Relaxed point defects in Al6Zn2Cu3Li3S13Se (P1)

Each is one defect in a periodic cell, named by the atoms that it adds and removes. Nearby atoms may have rearranged, and its site needn't be the most stable one. Unless it was free, the lattice is the bulk crystal's, which may come from another functional.

P in place of one S atom (Al24Cu12Li12PS51Se4Zn8, charge +1), loosely relaxed in r2SCAN:
112
Lattice="1.4169 10.5102 -0.0009 0.6817 5.2205 -10.5718 -19.3784 -0.0209 -0.002" pbc="T T T"
Al -7.458 6.371 -10.556
Li -12.88 7.067 -10.558
Li -12.184 12.332 -10.559
Al -9.199 14.607 -10.562
Li -3.72 13.916 -10.544
Se -17.186 6.343 -9.258
S -3.173 7.098 -9.267
S -8.691 7.87 -9.326
S -0.247 9.367 -9.318
S -5.646 10.206 -9.279
Se -16.475 11.594 -9.26
S -7.946 13.115 -9.306
S 0.461 14.617 -9.311
S -11.676 5.507 -9.231
S -14.109 8.605 -9.213
S -10.977 10.771 -9.246
S -2.489 12.349 -9.243
S -13.408 13.862 -9.212
S -6.354 5.016 -9.146
Al -1.699 8.257 -7.965
Cu -4.068 11.24 -7.959
Al -0.989 13.488 -7.963
Cu -13.267 4.463 -7.923
Cu -4.72 6.024 -7.902
Zn -10.276 6.739 -7.918
Al -15.582 7.471 -7.897
Zn -7.035 8.963 -7.931
Cu -12.551 9.718 -7.926
Zn -9.577 11.994 -7.928
Al -14.874 12.722 -7.895
Zn -6.374 14.226 -7.885
Li 0.587 5.159 -7.839
Li 1.303 10.401 -7.845
P -5.98 7.395 -6.677
S -2.785 9.793 -6.677
S -17.421 3.672 -6.575
S -3.502 4.492 -6.643
S -14.465 5.947 -6.627
S -0.598 6.805 -6.601
S -11.3 8.293 -6.603
S -16.713 8.92 -6.569
S -8.309 10.493 -6.565
S -13.756 11.195 -6.627
S 0.132 12.052 -6.602
S -5.29 12.674 -6.617
S -10.615 13.532 -6.604
S -9.05 5.208 -6.531
Cu 0.282 2.701 -5.362
Cu 0.981 7.951 -5.361
Li -5.141 3.392 -5.286
Al -10.624 4.089 -5.271
Al -15.926 4.809 -5.299
Al -2.056 5.643 -5.291
Al -7.44 6.324 -5.272
Li -12.866 7.085 -5.272
Li -4.293 8.622 -5.32
Al -9.882 9.366 -5.286
Al -15.217 10.059 -5.297
Al -1.348 10.908 -5.302
Al -6.721 11.599 -5.308
Li -12.167 12.324 -5.264
S -9.36 2.587 -4.022
S -0.947 4.118 -4.017
Se -17.173 6.356 -3.973
S -8.657 7.862 -4.016
S -0.245 9.379 -4.021
S -5.622 10.152 -4.019
Se -16.463 11.611 -3.976
S -2.486 12.358 -3.958
S -14.811 3.363 -3.931
S -6.35 4.931 -3.919
S -11.67 5.518 -3.946
S -3.172 7.092 -3.932
S -14.097 8.62 -3.926
S -10.947 10.77 -3.946
Al -2.417 3.009 -2.674
Al -1.694 8.261 -2.665
Zn -7.048 8.984 -2.661
Cu -4.069 11.219 -2.686
Zn -10.972 1.488 -2.627
Al -16.279 2.229 -2.613
Zn -7.765 3.712 -2.628
Cu -13.264 4.481 -2.642
Li 0.601 5.167 -2.552
Cu -4.777 6.012 -2.639
Zn -10.269 6.756 -2.641
Al -15.571 7.487 -2.612
Cu -12.54 9.731 -2.634
Li 1.314 10.42 -2.564
S -3.517 4.527 -1.373
S -2.802 9.782 -1.369
S -15.158 0.706 -1.342
S -1.281 1.562 -1.33
S -6.703 2.144 -1.345
S -12.004 3.052 -1.33
S -17.404 3.685 -1.288
S -8.996 5.253 -1.268
S -14.454 5.963 -1.34
S -0.579 6.813 -1.31
S -5.979 7.484 -1.318
S -11.287 8.305 -1.312
S -16.699 8.943 -1.285
S -8.273 10.495 -1.249
Cu 0.291 2.713 -0.086
Cu 0.999 7.965 -0.079
Al -2.745 0.4 -0.033
Li -5.132 3.4 -0.029
Al -10.601 4.141 -0.01
Al -15.912 4.823 -0.01
Al -2.062 5.659 -0.021
Al -7.409 6.392 -0.014
Al -15.205 10.083 -0.011

P in place of one S atom (Al24Cu12Li12PS51Se4Zn8, atomic moments summing to 0.6 μB), relaxed in r2SCAN:
112
Lattice="1.4169 10.5102 -0.0009 0.6817 5.2205 -10.5718 -19.3784 -0.0209 -0.002" pbc="T T T"
Al -7.437 6.361 -10.558
Li -12.876 7.065 -10.56
Li -12.178 12.325 -10.561
Li -3.727 13.899 -10.565
Al -9.195 14.607 -10.568
Se -17.187 6.342 -9.266
S -3.17 7.089 -9.269
S -8.675 7.864 -9.33
S -0.251 9.366 -9.316
S -5.642 10.209 -9.279
Se -16.474 11.594 -9.264
S -7.945 13.113 -9.313
S 0.462 14.617 -9.311
S -6.352 4.974 -9.184
S -11.67 5.507 -9.233
S -14.11 8.599 -9.214
S -10.969 10.769 -9.242
S -2.48 12.351 -9.243
S -13.407 13.859 -9.215
Al -1.704 8.252 -7.965
Cu -4.052 11.241 -7.959
Al -0.985 13.485 -7.963
Cu -13.265 4.463 -7.927
Cu -4.728 6.004 -7.918
Zn -10.259 6.738 -7.925
Al -15.584 7.466 -7.9
Zn -7.011 8.955 -7.927
Cu -12.55 9.714 -7.928
Zn -9.564 11.992 -7.925
Al -14.874 12.722 -7.897
Zn -6.363 14.225 -7.894
Li 0.596 5.154 -7.841
Li 1.31 10.396 -7.849
S -3.502 4.485 -6.652
P -5.965 7.384 -6.676
S -2.791 9.783 -6.676
S -17.421 3.667 -6.573
S -14.465 5.946 -6.629
S -0.601 6.797 -6.605
S -11.289 8.288 -6.606
S -16.711 8.917 -6.57
S -8.297 10.49 -6.564
S -13.757 11.194 -6.631
S 0.131 12.041 -6.605
S -5.288 12.675 -6.62
S -10.606 13.533 -6.605
S -9.038 5.212 -6.536
Cu 0.263 2.702 -5.366
Cu 0.965 7.954 -5.367
Li -5.143 3.387 -5.29
Al -10.613 4.095 -5.274
Al -15.925 4.805 -5.3
Al -2.063 5.638 -5.296
Al -7.418 6.325 -5.274
Li -12.86 7.084 -5.279
Li -4.328 8.634 -5.306
Al -9.876 9.37 -5.287
Al -15.216 10.058 -5.299
Al -1.355 10.903 -5.304
Al -6.71 11.601 -5.302
Li -12.162 12.326 -5.269
S -9.359 2.59 -4.023
S -0.947 4.121 -4.015
Se -17.173 6.356 -3.979
S -8.653 7.862 -4.024
S -0.248 9.378 -4.022
S -5.622 10.17 -4.001
Se -16.463 11.611 -3.981
S -2.48 12.356 -3.955
S -14.812 3.359 -3.931
S -6.342 4.921 -3.924
S -11.667 5.518 -3.946
S -3.173 7.091 -3.941
S -14.097 8.615 -3.93
S -10.948 10.77 -3.946
Al -2.416 3.008 -2.675
Al -1.698 8.257 -2.667
Zn -7.044 8.985 -2.664
Cu -4.051 11.234 -2.672
Zn -10.964 1.484 -2.631
Al -16.279 2.226 -2.613
Zn -7.76 3.715 -2.629
Cu -13.263 4.477 -2.643
Li 0.611 5.166 -2.554
Cu -4.759 6.003 -2.645
Zn -10.259 6.753 -2.644
Al -15.57 7.483 -2.615
Cu -12.544 9.73 -2.638
Li 1.321 10.415 -2.568
S -3.512 4.522 -1.371
S -2.797 9.78 -1.372
S -15.158 0.706 -1.342
S -1.28 1.557 -1.335
S -6.701 2.16 -1.339
S -11.998 3.046 -1.333
S -17.404 3.681 -1.286
S -8.998 5.247 -1.262
S -14.455 5.961 -1.343
S -0.58 6.809 -1.315
S -5.982 7.475 -1.329
S -11.284 8.301 -1.316
S -16.698 8.937 -1.289
S -8.267 10.497 -1.248
Cu 0.272 2.716 -0.087
Cu 0.986 7.967 -0.084
Al -2.744 0.397 -0.037
Li -5.135 3.401 -0.02
Al -10.597 4.133 -0.005
Al -15.91 4.82 -0.011
Al -2.064 5.658 -0.022
Al -7.401 6.389 -0.018
Al -15.204 10.078 -0.015

P in place of one S atom (Al48Cu24Li24PS103Se8Zn16, charge -1), relaxed in r2SCAN:
224
Lattice="-1.4436 -10.5447 -10.5704 0.6683 5.2032 -15.8574 17.9616 -10.4892 0.0029" pbc="T T T"
S 13.31 -13.961 -25.09
S 10.871 -10.869 -25.115
S 3.107 -7.193 -25.067
Al 14.793 -12.808 -23.807
Zn 9.463 -12.07 -23.789
Zn 6.95 -9.032 -23.781
Cu 4.688 -6.086 -23.784
Li 17.106 -15.899 -23.692
S 15.911 -14.26 -22.452
S 13.698 -11.296 -22.507
S 11.226 -8.401 -22.496
S 3.469 -4.602 -22.485
S 8.216 -10.563 -22.405
S 5.883 -7.541 -22.44
S 0.506 -6.877 -22.421
Al 14.429 -15.407 -21.152
Cu 17.471 -13.094 -21.217
Li 12.075 -12.416 -21.161
Al 15.135 -10.15 -21.153
Al 7.347 -6.409 -21.175
Al 2.007 -5.735 -21.153
Al 9.817 -9.426 -21.145
Li 4.341 -8.731 -21.111
Li 5.089 -3.459 -21.135
S 15.551 -16.921 -19.87
S 16.26 -11.666 -19.871
S 8.569 -7.955 -19.872
S 13.32 -13.94 -19.807
S 10.887 -10.853 -19.82
S 5.567 -10.289 -19.798
S 14.024 -8.684 -19.809
S 3.113 -7.181 -19.773
S 11.625 -5.578 -19.799
S 6.245 -5.038 -19.789
Se 0.759 -4.181 -19.831
S 3.831 -1.923 -19.785
Cu 11.766 -15.05 -18.507
Al 14.798 -12.781 -18.525
Zn 9.48 -12.062 -18.507
Cu 12.472 -9.795 -18.507
Zn 6.979 -9.045 -18.502
Al 1.64 -8.311 -18.462
Al 15.503 -7.53 -18.525
Zn 10.191 -6.809 -18.543
Cu 4.669 -6.072 -18.478
Zn 7.674 -3.792 -18.537
Al 2.36 -3.054 -18.466
Cu 5.393 -0.809 -18.497
Li 17.112 -15.876 -18.411
Li 17.82 -10.624 -18.409
S 13.002 -16.516 -17.22
S 15.921 -14.231 -17.173
S 10.515 -13.611 -17.193
S 13.702 -11.267 -17.221
S 2.763 -9.838 -17.194
S 16.627 -8.98 -17.171
S 11.22 -8.354 -17.194
S 5.939 -7.507 -17.168
S 14.421 -6.014 -17.211
S 3.466 -4.583 -17.189
S 11.937 -3.093 -17.187
S 6.653 -2.246 -17.183
S 4.185 0.673 -17.199
S 8.231 -10.558 -17.111
S 0.509 -6.857 -17.138
S 8.939 -5.296 -17.128
S 1.227 -1.6 -17.141
Cu 16.77 -18.332 -15.933
Al 14.448 -15.385 -15.867
Al 9.109 -14.687 -15.862
Cu 17.483 -13.072 -15.936
Li 12.086 -12.399 -15.874
Al 15.15 -10.131 -15.87
Al 9.822 -9.425 -15.861
Cu 18.191 -7.824 -15.933
Li 12.794 -7.145 -15.878
Al 7.355 -6.414 -15.865
Al 2.005 -5.718 -15.864
Al 15.867 -4.882 -15.863
Al 10.527 -4.172 -15.87
Li 5.078 -3.437 -15.851
Al 8.057 -1.161 -15.863
Al 2.723 -0.463 -15.868
Al 6.644 -11.677 -15.849
Li 4.367 -8.7 -15.837
Li 5.791 1.816 -15.842
S 15.569 -16.902 -14.585
S 7.884 -13.175 -14.594
S 16.274 -11.645 -14.589
S 8.591 -7.918 -14.601
S 16.987 -6.398 -14.579
S 9.3 -2.663 -14.601
S 13.335 -13.92 -14.522
S 10.898 -10.83 -14.532
S 5.584 -10.262 -14.519
Se 0.054 -9.419 -14.544
S 14.041 -8.667 -14.522
S 3.131 -7.158 -14.496
S 11.607 -5.574 -14.538
S 6.29 -5 -14.532
Se 0.761 -4.16 -14.546
S 3.841 -1.905 -14.496
S 7.003 0.25 -14.526
Se 1.478 1.09 -14.547
Al 14.112 -18.021 -13.233
Cu 11.787 -15.03 -13.217
Al 14.817 -12.765 -13.24
Zn 9.489 -12.039 -13.206
Cu 3.986 -11.303 -13.206
Cu 12.489 -9.776 -13.22
Zn 6.988 -9.035 -13.198
Al 1.657 -8.291 -13.179
Al 15.52 -7.511 -13.237
Zn 10.201 -6.791 -13.219
Cu 4.695 -6.039 -13.216
Cu 13.197 -4.525 -13.222
Zn 7.69 -3.771 -13.214
Al 2.366 -3.036 -13.181
Cu 5.404 -0.786 -13.215
Al 3.081 2.22 -13.181
Li 17.124 -15.859 -13.121
Li 17.832 -10.603 -13.125
S 15.23 -19.475 -11.879
S 13.012 -16.506 -11.933
S 15.935 -14.215 -11.884
S 10.53 -13.595 -11.91
S 5.246 -12.734 -11.894
S 13.72 -11.251 -11.941
S 2.776 -9.817 -11.916
S 16.639 -8.962 -11.885
S 11.24 -8.335 -11.912
S 5.958 -7.468 -11.902
S 0.525 -6.838 -11.854
S 14.424 -5.996 -11.934
S 3.489 -4.561 -11.915
S 11.948 -3.081 -11.912
S 6.664 -2.218 -11.896
S 1.233 -1.583 -11.856
S 4.191 0.685 -11.912
S 8.245 -10.533 -11.823
S 8.955 -5.271 -11.84
Cu 16.791 -18.315 -10.643
Li 11.398 -17.638 -10.586
Al 14.462 -15.373 -10.581
Al 9.117 -14.652 -10.57
Cu 17.493 -13.054 -10.646
Li 12.109 -12.392 -10.597
Al 1.32 -10.958 -10.579
Al 15.161 -10.114 -10.581
Al 9.844 -9.407 -10.555
Li 4.38 -8.663 -10.571
Cu 18.203 -7.802 -10.649
Li 12.806 -7.128 -10.585
Al 7.376 -6.407 -10.567
Al 2.023 -5.698 -10.582
Al 10.544 -4.151 -10.578
Li 5.091 -3.417 -10.563
Al 8.079 -1.138 -10.574
Al 2.728 -0.446 -10.58
Al 6.648 -11.654 -10.548
S 15.583 -16.889 -9.296
S 7.902 -13.161 -9.319
S 16.281 -11.631 -9.299
S 10.936 -10.832 -9.275
S 5.571 -10.219 -9.267
Se 0.078 -9.401 -9.258
S 8.602 -7.894 -9.322
S 6.306 -4.977 -9.253
Se 0.775 -4.145 -9.261
S 9.312 -2.647 -9.313
Se 1.481 1.108 -9.26
S 13.348 -13.914 -9.237
S 14.054 -8.651 -9.235
S 3.145 -7.133 -9.213
S 11.616 -5.553 -9.25
S 3.851 -1.887 -9.211
Al 15.531 -7.495 -7.954
Cu 11.801 -15.037 -7.941
Al 14.818 -12.747 -7.95
Zn 9.481 -11.956 -7.86
Cu 12.483 -9.754 -7.936
Zn 7.021 -9.083 -7.853
Al 1.683 -8.277 -7.891
Zn 10.218 -6.806 -7.932
Cu 4.703 -6.005 -7.935
Zn 7.706 -3.769 -7.919
Al 2.374 -3.015 -7.893
Cu 5.411 -0.78 -7.918
Li 17.138 -15.844 -7.831
Li 17.838 -10.588 -7.836
S 13.724 -11.231 -6.651
S 15.942 -14.199 -6.597
P 8.258 -10.518 -6.572
S 16.649 -8.943 -6.597
S 11.296 -8.292 -6.599
S 5.953 -7.431 -6.627
S 0.545 -6.824 -6.566
S 3.494 -4.536 -6.628
S 6.677 -2.21 -6.602
S 1.242 -1.564 -6.566
S 8.969 -5.267 -6.547
Cu 17.504 -13.041 -5.358
Li 12.092 -12.363 -5.307
Al 15.169 -10.099 -5.297
Al 9.839 -9.418 -5.323
Li 12.841 -7.094 -5.287
Al 7.369 -6.401 -5.285
Al 2.041 -5.684 -5.294
Li 5.103 -3.409 -5.271
Al 2.742 -0.429 -5.295
S 16.294 -11.614 -4.013
S 8.629 -7.866 -4.018
S 11.637 -5.532 -3.957
S 6.314 -4.967 -3.955
Se 0.795 -4.128 -3.973
S 14.075 -8.629 -3.94
S 3.867 -1.867 -3.927
Zn 10.217 -6.759 -2.655
Li 17.858 -10.577 -2.551
Cu 12.53 -9.738 -2.631
Zn 7.712 -3.746 -2.636
Al 2.398 -3.002 -2.608
S 8.979 -5.245 -1.262
S 1.265 -1.552 -1.282
